Relaxed structures from a DFT study of interstitial O in a stack of monoclinic HfO2(010) between TiN(001) electrodes with 3.7 more O per nm²

They can include metastable forms and reference structures, such as a clean host or a free molecule. Learned potentials proposed many of the starting structures, and made any amorphous part.

A periodic cell (Hf56N60O121Ti60), relaxed in r2SCAN:
297
Lattice="10.59 0 0 3.6134 10.0883 0 -0.6001 1.0899 30.2853" pbc="T T T"
N 4.682 1.215 0.087
N 11.148 2.068 0.112
N 7.03 2.884 0.094
N 2.937 3.756 0.07
N 9.398 4.546 0.131
N 11.8 6.206 0.097
N 7.665 7.091 0.1
N 3.535 7.959 0.084
N 10.017 8.745 0.129
N 5.926 9.665 0.07
N 5.309 5.437 0.168
Ti 8.779 0.355 2.143
N 6.731 0.786 2.106
N 2.616 1.64 2.113
N 9.093 2.462 2.115
N 4.98 3.309 2.118
N 11.466 4.149 2.127
N 3.245 5.843 2.13
N 9.717 6.655 2.125
N 5.608 7.537 2.112
N 12.077 8.342 2.118
N 7.974 9.198 2.139
N 3.856 10.045 2.102
Ti 4.682 1.195 2.172
Ti 11.147 2.063 2.159
Ti 7.033 2.898 2.183
Ti 2.924 3.742 2.178
Ti 9.404 4.556 2.189
N 7.348 4.99 2.152
Ti 5.306 5.425 2.203
Ti 11.775 6.232 2.192
Ti 7.66 7.097 2.195
Ti 3.551 7.95 2.18
Ti 10.017 8.764 2.182
Ti 5.922 9.639 2.168
Ti 9.098 2.457 4.25
Ti 4.979 3.306 4.248
Ti 5.607 7.531 4.24
Ti 12.076 8.364 4.24
N 8.782 0.367 4.264
Ti 6.732 0.781 4.263
N 4.671 1.21 4.264
Ti 2.61 1.636 4.265
N 11.148 2.052 4.268
N 7.039 2.885 4.273
N 2.927 3.738 4.262
Ti 11.465 4.146 4.295
N 9.406 4.563 4.276
Ti 7.348 4.978 4.303
N 5.295 5.417 4.276
Ti 3.242 5.845 4.282
N 11.772 6.255 4.274
Ti 9.711 6.666 4.27
N 7.659 7.092 4.266
N 3.547 7.945 4.267
N 10.027 8.771 4.273
Ti 7.976 9.203 4.293
N 5.916 9.622 4.259
Ti 3.856 10.049 4.271
Ti 2.932 3.748 6.348
Ti 5.294 5.413 6.347
Ti 7.649 7.08 6.342
Ti 8.784 0.364 6.381
N 6.727 0.781 6.419
Ti 4.664 1.227 6.356
N 2.61 1.631 6.415
Ti 0.557 2.063 6.378
N 9.099 2.461 6.428
Ti 7.04 2.871 6.363
N 4.979 3.312 6.396
N 11.466 4.165 6.427
Ti 9.407 4.55 6.362
N 7.347 4.971 6.431
N 3.235 5.855 6.421
Ti 11.764 6.273 6.356
N 9.709 6.663 6.419
N 5.605 7.518 6.391
Ti 3.545 7.955 6.356
N 12.077 8.361 6.416
Ti 10.032 8.766 6.366
N 7.975 9.2 6.417
Ti 5.919 9.607 6.351
N 3.859 10.044 6.415
N 8.782 0.361 8.435
N 4.661 1.21 8.435
N 7.035 2.849 8.447
N 2.93 3.758 8.4
N 5.287 5.418 8.446
N 7.642 7.073 8.38
N 3.553 7.969 8.417
N 5.922 9.62 8.435
Ti 2.583 1.591 8.547
N 0.578 2.069 8.492
N 9.424 4.538 8.469
N 11.741 6.296 8.46
N 10.014 8.758 8.473
Ti 7.992 9.244 8.54
Ti 6.757 0.841 8.57
Ti 4.874 3.327 8.638
Ti 11.519 4.23 8.576
Ti 7.31 4.897 8.571
Ti 3.273 5.933 8.558
Ti 9.65 6.609 8.564
Ti 5.712 7.497 8.64
Ti 3.837 9.968 8.573
Ti 9.185 2.482 8.672
Ti 11.982 8.341 8.708
O 4.803 3.26 10.444
O 2.387 1.5 10.537
O 1.252 4.25 10.524
O 7.303 4.502 10.488
O 3.225 6.369 10.459
O 9.267 6.638 10.458
O 5.814 7.577 10.454
O 8.18 9.326 10.511
O 6.996 0.913 10.564
O 9.417 2.253 10.581
O 11.735 8.553 10.607
O 3.621 9.847 10.551
Hf 0.77 2.472 11.415
Hf 6.402 2.73 11.428
Hf 9.789 8.357 11.436
Hf 4.208 8.027 11.466
Hf 12.42 10.464 11.629
Hf 7.114 10.473 11.877
Hf 2.554 5.249 11.988
Hf 8.068 5.627 11.963
O 5.062 1.505 12.548
O 10.268 1.431 12.778
O 4.115 6.537 12.806
O 9.539 6.818 12.838
O 5.64 9.165 12.767
O 10.975 9.27 12.925
O 7.656 1.708 12.991
O 1.129 3.924 12.982
O 6.513 4.096 12.965
O 9.081 4.287 13.022
O 2.967 9.043 12.957
O 2.303 1.584 13.112
O 3.755 4.086 13.085
O 8.333 9.154 13.053
O 12.14 6.503 13.166
O 6.84 6.603 13.177
Hf 5.235 5.383 14.009
Hf 10.539 5.436 14.016
Hf 4.41 10.412 14.017
Hf 9.717 10.52 14.023
Hf 7.91 3.217 14.447
Hf 12.318 8.187 14.423
Hf 2.57 3.147 14.496
Hf 7.054 8.188 14.454
O 0.956 2.011 15.23
O 6.246 2.098 15.192
O 5.384 7.1 15.187
O 10.697 7.107 15.23
O 1.371 4.538 15.548
O 9.323 4.537 15.538
O 3.169 9.541 15.494
O 5.837 9.565 15.503
O 8.497 9.601 15.529
O 11.133 9.589 15.516
O 4.033 4.522 15.565
O 6.685 4.551 15.571
O 8.928 2.02 15.723
O 3.593 2.026 15.828
O 2.715 7.099 15.843
O 8.012 7.12 15.863
Hf 5.233 3.15 16.63
Hf 10.539 3.138 16.573
Hf 4.409 8.158 16.596
Hf 9.698 8.206 16.602
Hf 2.627 5.423 17.045
Hf 12.451 10.424 16.969
Hf 7.081 10.456 17.043
Hf 7.925 5.427 17.058
O 10.475 1.427 17.689
O 4.333 6.48 17.745
O 9.627 6.489 17.749
O 5.06 1.463 17.805
O 7.521 1.694 17.927
O 1.19 4.044 18.073
O 6.472 4.091 18.1
O 3.026 9.041 18.133
O 5.659 9.08 18.061
O 8.308 9.069 18.142
O 10.957 9.115 18.066
O 3.826 4.032 18.162
O 9.132 4.014 18.157
O 2.484 1.45 18.477
O 6.986 6.509 18.497
O 12.282 6.499 18.496
O 8.282 1.141 19.066
Hf 5.264 5.43 19.205
Hf 10.569 5.426 19.193
Hf 4.413 10.464 19.177
Hf 9.728 10.468 19.197
Hf 2.549 3.158 19.619
Hf 7.028 8.213 19.625
Hf 12.31 8.217 19.637
Hf 7.887 3.194 19.662
O 0.8 2.104 20.303
O 6.16 2.12 20.266
O 5.315 7.148 20.331
O 10.6 7.141 20.319
O 8.45 9.612 20.634
O 4 4.556 20.671
O 9.292 4.567 20.67
O 3.14 9.606 20.666
O 5.789 9.602 20.726
O 1.348 4.542 20.755
O 6.659 4.55 20.758
O 11.074 9.556 20.811
O 3.483 2.107 21.079
O 2.667 7.136 21.077
O 7.961 7.153 21.089
O 8.751 2.196 21.242
Hf 5.211 3.17 21.772
Hf 10.51 3.162 21.811
Hf 4.359 8.206 21.774
Hf 9.667 8.208 21.798
Hf 2.612 5.418 22.229
Hf 7.918 5.455 22.242
Hf 7.057 10.47 22.2
Hf 12.364 10.489 22.246
O 5.172 1.45 22.859
O -0.095 1.457 22.963
O 4.309 6.495 22.953
O 9.615 6.515 22.965
O 1.196 4.016 23.302
O 3.831 4.007 23.297
O 6.48 4.055 23.286
O 2.982 9.088 23.306
O 5.622 9.059 23.256
O 8.267 9.091 23.257
O 10.941 9.071 23.307
O 9.151 4.084 23.354
O 1.628 6.51 23.615
O 2.52 1.4 23.707
O 7.833 1.477 23.668
O 6.949 6.507 23.66
Hf 9.731 10.491 24.328
Hf 5.268 5.422 24.367
Hf 10.59 5.423 24.395
Hf 4.411 10.393 24.391
Hf 2.605 3.1 24.82
Hf 7.887 3.204 24.81
Hf 7.07 8.246 24.825
Hf 12.332 8.208 24.822
O 6.172 2.107 25.454
O 5.453 7.022 25.632
O 10.729 7.146 25.646
O 8.54 9.551 25.727
O 0.993 1.84 25.823
O 3.983 4.469 25.774
O 3.206 9.352 25.82
O 1.342 4.36 25.901
O 9.367 4.575 25.879
O 5.774 9.533 25.88
O 11.147 9.761 25.898
O 2.742 6.815 26.009
O 8.18 7.107 26.047
O 8.916 2.117 26.143
O 6.696 4.48 26.084
O 3.573 2.043 26.344
Hf 9.752 8.403 26.844
Hf 5.205 3.115 26.937
Hf 4.231 7.989 26.854
Hf 10.499 3.185 27.195
Hf 8.112 5.584 27.345
Hf 2.541 5.25 27.395
Hf 5.85 10.894 27.446
Hf 8.086 1 27.598
O 6.365 1.972 28.211
O 11.184 5.075 28.227
O 10.048 1.253 28.252
O 1.741 2.677 28.264
O 8.734 3.772 28.298
O 4.17 4.307 28.314
O 5.025 9.062 28.349
O 11.137 9.276 28.328
O 6.529 6.039 28.39
O 3.075 6.96 28.38
O 9.111 7.252 28.374
O 7.488 10.336 28.366
Ti 10.949 5.265 30.124
N 8.167 1.424 30.247
Ti 1.984 2.695 30.246
Ti 6.645 6.105 30.191
Ti 7.466 10.274 30.17
Ti 3.198 11.114 30.21
Ti 6.156 1.917 30.26
Ti 8.518 3.634 30.252
Ti 4.365 4.361 30.262
Ti 2.703 6.979 30.263
Ti 9.075 7.669 30.252
Ti 5.039 8.685 30.251
Ti 11.435 9.347 30.274

A periodic cell (Hf56N60O121Ti60), relaxed in r2SCAN:
297
Lattice="10.59 0 0 3.6134 10.0883 0 -0.6001 1.0899 30.2853" pbc="T T T"
N 8.752 0.367 0.077
N 4.67 1.223 0.109
N 11.139 2.072 0.103
N 7.021 2.902 0.106
N 2.931 3.761 0.085
N 9.397 4.554 0.138
N 11.793 6.228 0.082
N 7.656 7.104 0.095
N 3.518 7.983 0.07
N 10.013 8.759 0.143
N 5.904 9.669 0.11
N 5.299 5.451 0.159
N 6.72 0.801 2.116
N 2.604 1.65 2.11
N 9.085 2.48 2.112
N 4.969 3.323 2.116
N 11.458 4.162 2.121
N 7.339 5.005 2.145
N 3.234 5.859 2.116
N 9.709 6.667 2.116
N 5.597 7.549 2.106
N 12.069 8.356 2.108
N 7.966 9.209 2.143
N 3.845 10.058 2.108
Ti 8.779 0.37 2.168
Ti 4.663 1.209 2.186
Ti 11.137 2.068 2.166
Ti 7.029 2.915 2.188
Ti 2.908 3.756 2.174
Ti 9.402 4.571 2.188
Ti 5.293 5.442 2.195
Ti 11.769 6.246 2.186
Ti 7.651 7.108 2.192
Ti 3.534 7.973 2.177
Ti 10.015 8.773 2.191
Ti 5.901 9.645 2.177
Ti 4.969 3.324 4.247
Ti 5.596 7.542 4.244
Ti 12.067 8.373 4.246
N 8.773 0.381 4.269
Ti 6.722 0.797 4.265
N 4.661 1.224 4.269
Ti 2.6 1.65 4.268
N 11.139 2.065 4.267
Ti 9.09 2.475 4.251
N 7.03 2.901 4.274
N 2.917 3.752 4.261
Ti 11.457 4.162 4.286
N 9.398 4.577 4.276
Ti 7.339 4.994 4.288
N 5.285 5.431 4.273
Ti 3.232 5.857 4.266
N 11.762 6.267 4.269
Ti 9.702 6.677 4.266
N 7.65 7.105 4.265
N 3.537 7.957 4.262
N 10.018 8.784 4.276
Ti 7.966 9.212 4.288
N 5.905 9.634 4.263
Ti 3.845 10.06 4.276
Ti 2.916 3.764 6.347
Ti 5.283 5.429 6.346
Ti 7.643 7.092 6.343
Ti 3.531 7.963 6.349
Ti 5.903 9.62 6.348
Ti 8.778 0.378 6.37
N 6.718 0.798 6.422
Ti 4.658 1.239 6.35
N 2.602 1.645 6.42
Ti 0.543 2.075 6.368
N 9.09 2.477 6.421
Ti 7.035 2.893 6.359
N 4.968 3.328 6.39
N 11.456 4.178 6.427
Ti 9.403 4.56 6.359
N 7.338 4.987 6.427
N 3.225 5.868 6.42
Ti 11.756 6.287 6.352
N 9.702 6.675 6.42
N 5.595 7.531 6.388
N 12.067 8.372 6.409
Ti 10.028 8.779 6.361
N 7.966 9.213 6.419
N 3.85 10.053 6.42
N 8.777 0.373 8.429
N 4.652 1.226 8.431
N 7.031 2.87 8.414
N 2.918 3.776 8.392
N 5.278 5.436 8.44
N 7.633 7.085 8.377
N 3.536 7.977 8.396
N 10.004 8.777 8.442
N 5.913 9.633 8.43
N 0.571 2.075 8.45
N 9.421 4.55 8.465
N 11.732 6.305 8.459
Ti 6.752 0.868 8.594
Ti 2.568 1.595 8.566
Ti 4.86 3.349 8.643
Ti 11.517 4.245 8.623
Ti 7.306 4.908 8.61
Ti 3.258 5.958 8.606
Ti 9.638 6.619 8.596
Ti 7.991 9.258 8.562
Ti 3.82 9.967 8.623
Ti 9.191 2.489 8.731
Ti 5.703 7.511 8.654
Ti 11.966 8.362 8.754
O 4.779 3.309 10.431
O 7.021 0.992 10.521
O 2.365 1.497 10.535
O 1.263 4.247 10.525
O 7.309 4.506 10.47
O 3.221 6.388 10.472
O 9.25 6.646 10.454
O 5.805 7.607 10.452
O 8.177 9.331 10.502
O 3.595 9.801 10.536
O 9.486 2.265 10.577
O 11.672 8.568 10.597
Hf 0.816 2.493 11.524
Hf 6.34 2.728 11.486
Hf 9.745 8.348 11.515
Hf 4.237 8.032 11.565
Hf 12.399 10.479 11.677
Hf 7.08 10.45 11.896
Hf 2.585 5.259 12.036
Hf 8.047 5.62 11.998
O 5.04 1.471 12.484
O 10.259 1.419 12.795
O 4.133 6.503 12.835
O 5.601 9.166 12.797
O 7.667 1.746 12.944
O 6.537 4.169 12.922
O 9.528 6.815 12.853
O 2.929 9.039 12.946
O 10.944 9.327 12.902
O 1.17 3.932 13.007
O 9.109 4.294 13.023
O 2.296 1.59 13.116
O 3.776 4.063 13.116
O 8.3 9.147 13.052
O 12.139 6.517 13.162
O 6.844 6.625 13.204
Hf 5.242 5.341 14.118
Hf 10.563 5.435 14.059
Hf 4.373 10.412 14.094
Hf 9.673 10.527 14.089
Hf 7.891 3.263 14.431
Hf 7.028 8.175 14.513
Hf 12.305 8.202 14.468
Hf 2.629 3.135 14.566
O 6.087 2.275 14.9
O 0.943 2.019 15.243
O 5.358 7.111 15.212
O 10.693 7.101 15.25
O 1.406 4.534 15.538
O 9.36 4.542 15.55
O 3.097 9.564 15.487
O 5.78 9.57 15.542
O 8.43 9.589 15.515
O 11.071 9.566 15.466
O 4.064 4.457 15.606
O 6.737 4.588 15.579
O 8.789 2.093 15.789
O 2.718 7.083 15.824
O 3.632 1.952 15.885
O 8.009 7.111 15.886
Hf 10.53 3.127 16.617
Hf 4.33 8.192 16.616
Hf 9.675 8.224 16.632
Hf 5.328 2.874 16.781
O 6.489 1.203 17.133
Hf 2.662 5.41 17.05
Hf 7.949 5.408 17.08
Hf 7.005 10.436 17.125
Hf 12.15 10.586 17.064
O 10.312 1.438 17.69
O 4.329 6.521 17.771
O 9.629 6.493 17.77
O 1.212 4.035 18.051
O 10.922 9.018 18.119
O 2.943 9.072 18.12
O 5.609 9.068 18.1
O 8.272 9.104 18.115
O 6.53 3.997 18.151
O 9.162 4.019 18.177
O 3.851 4.1 18.169
O 2.167 1.485 18.27
O 4.538 1.674 18.386
O 6.986 6.492 18.491
O 12.288 6.489 18.489
O 8.095 1.326 18.89
Hf 4.285 10.459 19.126
Hf 9.728 10.608 19.117
Hf 5.286 5.413 19.188
Hf 10.617 5.41 19.186
Hf 2.645 3.02 19.519
Hf 7.025 8.211 19.628
Hf 12.287 8.224 19.608
Hf 7.939 3.17 19.706
O 0.838 2.054 20.311
O 5.346 7.126 20.341
O 6.221 2.117 20.406
O 10.639 7.1 20.359
O 8.439 9.597 20.644
O 1.43 4.474 20.703
O 4.068 4.539 20.686
O 9.362 4.557 20.702
O 3.118 9.59 20.68
O 5.782 9.598 20.718
O 6.689 4.568 20.798
O 11.073 9.577 20.788
O 2.703 7.117 21.044
O 3.502 2.091 21.1
O 7.992 7.136 21.067
O 8.825 2.173 21.241
Hf 4.37 8.202 21.738
Hf 9.681 8.223 21.744
Hf 10.582 3.133 21.776
Hf 5.237 3.174 21.791
Hf 2.642 5.399 22.149
Hf 7.956 5.455 22.219
Hf 7.072 10.449 22.175
Hf 12.368 10.477 22.207
O 4.319 6.506 22.945
O -0.099 1.454 22.991
O 5.126 1.493 22.987
O 9.622 6.537 22.983
O 1.222 3.999 23.291
O 3.838 4.03 23.305
O 6.488 4.029 23.343
O 9.18 4.081 23.348
O 5.642 9.043 23.25
O 2.993 9.079 23.283
O 8.293 9.09 23.261
O 10.95 9.067 23.29
O 7.8 1.49 23.636
O 1.647 6.483 23.578
O 6.956 6.497 23.641
O 2.507 1.391 23.691
Hf 5.267 5.444 24.336
Hf 9.756 10.461 24.308
Hf 10.608 5.419 24.351
Hf 4.424 10.381 24.357
Hf 2.625 3.1 24.761
Hf 7.94 3.206 24.768
Hf 7.101 8.225 24.788
Hf 12.377 8.167 24.766
O 6.437 1.916 25.742
O 5.501 6.998 25.652
O 10.795 7.088 25.652
O 8.579 9.52 25.738
O 1.059 1.801 25.84
O 4.019 4.457 25.777
O 3.241 9.327 25.791
O 11.199 9.665 25.843
O 1.373 4.322 25.899
O 9.393 4.571 25.877
O 5.813 9.491 25.861
O 9.052 2.104 26.043
O 2.818 6.794 25.967
O 8.225 7.076 26.011
O 6.715 4.433 26.074
O 3.671 2.023 26.273
Hf 4.274 8.003 26.837
Hf 9.783 8.338 26.813
Hf 5.234 3.139 26.933
Hf 10.515 3.147 27.156
Hf 7.921 1.037 27.34
Hf 2.577 5.268 27.332
Hf 8.1 5.564 27.307
Hf 5.969 10.888 27.35
O 9.857 1.265 28.246
O 11.236 5.059 28.221
O 6.348 2.03 28.297
O 1.717 2.571 28.274
O 8.741 3.796 28.29
O 4.155 4.28 28.316
O 5.036 9.119 28.339
O 11.079 9.364 28.308
O 6.526 6.032 28.38
O 3.077 6.977 28.363
O 9.117 7.23 28.366
O 7.543 10.352 28.387
Ti 10.956 5.266 30.081
Ti 3.151 11.132 30.111
Ti 1.966 2.675 30.23
Ti 8.514 3.651 30.228
Ti 6.632 6.115 30.18
Ti 2.697 7.004 30.24
Ti 9.073 7.673 30.234
Ti 5.031 8.716 30.227
Ti 11.41 9.379 30.221
Ti 7.472 10.282 30.182
Ti 6.152 1.938 30.264
Ti 4.347 4.365 30.266

A periodic cell (Hf56N60O121Ti60), relaxed in r2SCAN:
297
Lattice="10.59 0 0 3.6134 10.0883 0 -0.6001 1.0899 30.2853" pbc="T T T"
N 8.752 0.365 0.097
N 4.67 1.22 0.12
N 11.143 2.069 0.117
N 7.022 2.898 0.122
N 2.93 3.755 0.105
N 11.796 6.219 0.092
N 7.657 7.099 0.1
N 3.519 7.976 0.081
N 5.901 9.66 0.13
N 9.4 4.552 0.164
N 5.299 5.446 0.167
N 10.011 8.756 0.156
N 6.72 0.797 2.13
N 2.604 1.643 2.122
N 9.087 2.476 2.129
N 4.969 3.318 2.127
N 11.459 4.157 2.14
N 3.234 5.854 2.126
N 9.71 6.663 2.127
N 5.597 7.543 2.115
N 12.069 8.35 2.122
N 3.845 10.053 2.129
Ti 8.78 0.364 2.181
Ti 4.662 1.204 2.196
Ti 11.14 2.064 2.177
Ti 7.029 2.911 2.2
Ti 2.909 3.752 2.184
Ti 9.405 4.569 2.2
N 7.339 5.001 2.16
Ti 5.291 5.438 2.202
Ti 11.772 6.24 2.194
Ti 7.65 7.104 2.199
Ti 3.536 7.966 2.188
Ti 10.015 8.766 2.2
N 7.966 9.203 2.154
Ti 5.9 9.636 2.187
N 8.773 0.376 4.28
Ti 6.722 0.791 4.279
N 4.661 1.218 4.277
Ti 2.6 1.644 4.281
N 11.139 2.06 4.278
Ti 9.091 2.47 4.269
N 7.03 2.896 4.285
Ti 4.97 3.318 4.26
N 2.918 3.746 4.27
Ti 11.459 4.157 4.303
N 9.398 4.572 4.286
Ti 7.338 4.989 4.302
N 5.285 5.426 4.28
Ti 3.233 5.852 4.281
N 11.763 6.262 4.277
Ti 9.702 6.673 4.281
N 7.65 7.099 4.271
Ti 5.597 7.536 4.257
N 3.538 7.952 4.271
Ti 12.068 8.368 4.26
N 10.018 8.778 4.285
Ti 7.966 9.207 4.299
N 5.905 9.629 4.271
Ti 3.845 10.055 4.296
Ti 7.642 7.088 6.349
Ti 8.775 0.372 6.38
N 6.718 0.791 6.435
Ti 4.658 1.233 6.359
N 2.602 1.64 6.429
Ti 0.544 2.072 6.378
N 9.09 2.471 6.438
Ti 7.034 2.884 6.368
N 4.969 3.321 6.403
Ti 2.92 3.757 6.355
N 11.457 4.174 6.439
Ti 9.402 4.556 6.369
N 7.338 4.98 6.439
Ti 5.284 5.422 6.354
N 3.227 5.862 6.43
Ti 11.756 6.283 6.36
N 9.701 6.67 6.43
N 5.596 7.525 6.4
Ti 3.533 7.959 6.358
N 12.067 8.367 6.425
Ti 10.027 8.773 6.371
N 7.966 9.207 6.428
Ti 5.906 9.615 6.357
N 3.85 10.05 6.433
N 8.773 0.368 8.442
N 4.652 1.219 8.436
N 7.032 2.859 8.435
N 2.921 3.77 8.404
N 5.279 5.427 8.45
N 7.635 7.078 8.384
N 3.539 7.976 8.408
N 5.914 9.628 8.438
N 0.57 2.074 8.47
N 9.417 4.546 8.475
N 11.733 6.301 8.464
N 10.004 8.768 8.461
Ti 6.755 0.855 8.599
Ti 2.57 1.593 8.567
Ti 4.864 3.338 8.647
Ti 11.515 4.24 8.608
Ti 7.304 4.904 8.602
Ti 3.262 5.946 8.596
Ti 9.638 6.614 8.588
Ti 5.703 7.505 8.649
Ti 7.987 9.254 8.563
Ti 3.822 9.969 8.601
Ti 9.184 2.488 8.717
Ti 11.971 8.352 8.748
O 4.791 3.271 10.442
O 2.372 1.501 10.536
O 1.254 4.253 10.526
O 7.301 4.497 10.486
O 3.221 6.39 10.464
O 9.253 6.639 10.464
O 5.809 7.593 10.451
O 8.176 9.341 10.508
O 3.597 9.826 10.545
O 7.005 0.955 10.552
O 9.454 2.262 10.585
O 11.693 8.558 10.608
Hf 0.797 2.489 11.488
Hf 6.365 2.728 11.476
Hf 4.235 8.055 11.524
Hf 9.754 8.347 11.489
Hf 12.409 10.47 11.67
Hf 7.098 10.476 11.897
Hf 2.554 5.279 12.014
Hf 8.058 5.608 11.991
O 5.049 1.501 12.547
O 10.258 1.429 12.794
O 4.11 6.542 12.816
O 5.619 9.185 12.768
O 9.522 6.813 12.855
O 10.962 9.287 12.923
O 7.668 1.72 12.978
O 1.131 3.952 12.993
O 6.529 4.124 12.959
O 9.095 4.284 13.038
O 2.947 9.052 12.963
O 8.315 9.149 13.035
O 2.279 1.613 13.098
O 3.753 4.096 13.086
O 12.136 6.524 13.183
O 6.829 6.619 13.168
Hf 5.238 5.393 14.039
Hf 10.545 5.442 14.057
Hf 4.395 10.42 14.07
Hf 9.708 10.506 14.057
Hf 2.565 3.169 14.521
Hf 7.923 3.221 14.466
Hf 7.054 8.166 14.489
Hf 12.325 8.204 14.474
O 6.217 2.142 15.093
O 0.914 2.035 15.23
O 5.371 7.12 15.199
O 10.697 7.129 15.235
O 3.162 9.553 15.501
O 5.837 9.578 15.504
O 8.48 9.564 15.494
O 11.117 9.626 15.52
O 4.041 4.528 15.555
O 9.342 4.534 15.551
O 1.376 4.556 15.565
O 6.7 4.565 15.55
O 3.569 2.042 15.825
O 8.839 2.068 15.857
O 2.712 7.097 15.859
O 8.016 7.092 15.864
Hf 5.278 3.154 16.62
Hf 9.687 8.196 16.626
Hf 10.542 3.151 16.652
Hf 4.384 8.179 16.651
Hf 7.078 10.46 17.023
Hf 2.661 5.415 17.074
Hf 7.957 5.395 17.094
Hf 12.375 10.462 17.057
O 5.242 1.34 17.54
O 10.485 1.437 17.75
O 4.336 6.489 17.77
O 9.638 6.491 17.767
O 1.258 4.014 18.093
O 3.922 4.02 18.133
O 6.559 4.046 18.051
O 2.976 9.07 18.125
O 5.618 9.121 18.091
O 8.277 9.065 18.141
O 10.946 9.062 18.055
O 9.188 4.027 18.191
O 7.79 1.418 18.465
O 2.619 1.45 18.493
O 6.989 6.515 18.471
O 12.283 6.489 18.484
Hf 9.677 10.47 19.144
Hf 5.333 5.391 19.22
Hf 10.602 5.405 19.198
Hf 4.423 10.543 19.259
Hf 7.017 8.2 19.641
Hf 12.335 8.205 19.639
Hf 7.866 3.039 19.726
Hf 2.751 3.136 19.675
O 5.836 2.238 19.911
O 5.331 7.133 20.326
O 10.637 7.123 20.34
O 9.433 1.893 20.487
O 1.22 2.037 20.479
O 3.187 9.527 20.635
O 1.425 4.534 20.71
O 4.077 4.542 20.69
O 9.349 4.522 20.727
O 6.686 4.625 20.726
O 8.46 9.601 20.664
O 11.09 9.618 20.697
O 5.823 9.576 20.757
O 2.702 7.092 21.05
O 7.993 7.127 21.069
O 3.639 2.093 21.171
O 7.446 2.33 21.659
Hf 10.637 3.164 21.685
Hf 5.432 3.047 21.769
Hf 4.359 8.211 21.76
Hf 9.681 8.199 21.766
Hf 12.299 10.779 22.031
Hf 2.694 5.391 22.192
Hf 7.955 5.411 22.213
Hf 7.079 10.463 22.213
O -0.161 1.545 22.927
O 5.177 1.458 23.043
O 4.308 6.522 22.978
O 9.618 6.505 22.964
O 2.957 9.148 23.224
O 1.274 4.003 23.267
O 3.908 4.017 23.314
O 9.216 4.045 23.337
O 10.897 9.027 23.273
O 5.607 9.065 23.27
O 8.265 9.074 23.267
O 6.533 4.069 23.389
O 1.651 6.487 23.567
O 6.949 6.519 23.62
O 2.47 1.411 23.672
O 7.937 1.344 23.848
Hf 5.287 5.441 24.337
Hf 10.625 5.407 24.337
Hf 4.356 10.418 24.305
Hf 9.784 10.415 24.347
Hf 2.646 3.113 24.733
Hf 12.368 8.217 24.687
Hf 7.97 3.166 24.751
Hf 7.083 8.22 24.79
O 10.795 7.077 25.619
O 5.508 6.993 25.677
O 3.22 9.361 25.748
O 1.043 1.816 25.828
O 6.443 1.893 25.779
O 4.028 4.472 25.793
O 5.776 9.501 25.84
O 8.574 9.494 25.761
O 1.391 4.327 25.885
O 9.409 4.565 25.87
O 2.815 6.832 25.943
O 11.193 9.624 25.881
O 8.222 7.06 26.008
O 9.048 2.129 26.117
O 6.722 4.407 26.088
O 3.677 2.023 26.252
Hf 4.26 8.042 26.802
Hf 9.789 8.294 26.809
Hf 5.238 3.133 26.937
Hf 10.533 3.152 27.154
Hf 7.902 1.022 27.342
Hf 2.601 5.301 27.286
Hf 8.08 5.538 27.279
Hf 5.979 10.893 27.311
O 11.276 5.058 28.22
O 9.846 1.246 28.269
O 6.351 2.036 28.319
O 1.708 2.536 28.285
O 8.77 3.825 28.317
O 4.144 4.276 28.323
O 5.034 9.124 28.335
O 11.072 9.349 28.335
O 6.532 6.013 28.395
O 3.086 6.992 28.359
O 9.121 7.2 28.375
O 7.534 10.364 28.392
Ti 10.965 5.26 30.067
Ti 3.151 11.126 30.104
Ti 1.967 2.665 30.231
Ti 8.519 3.652 30.232
Ti 6.634 6.108 30.185
Ti 2.701 7.001 30.229
Ti 9.075 7.661 30.228
Ti 5.03 8.716 30.21
Ti 11.41 9.373 30.224
Ti 7.471 10.278 30.182
Ti 6.153 1.937 30.275
Ti 4.343 4.361 30.26
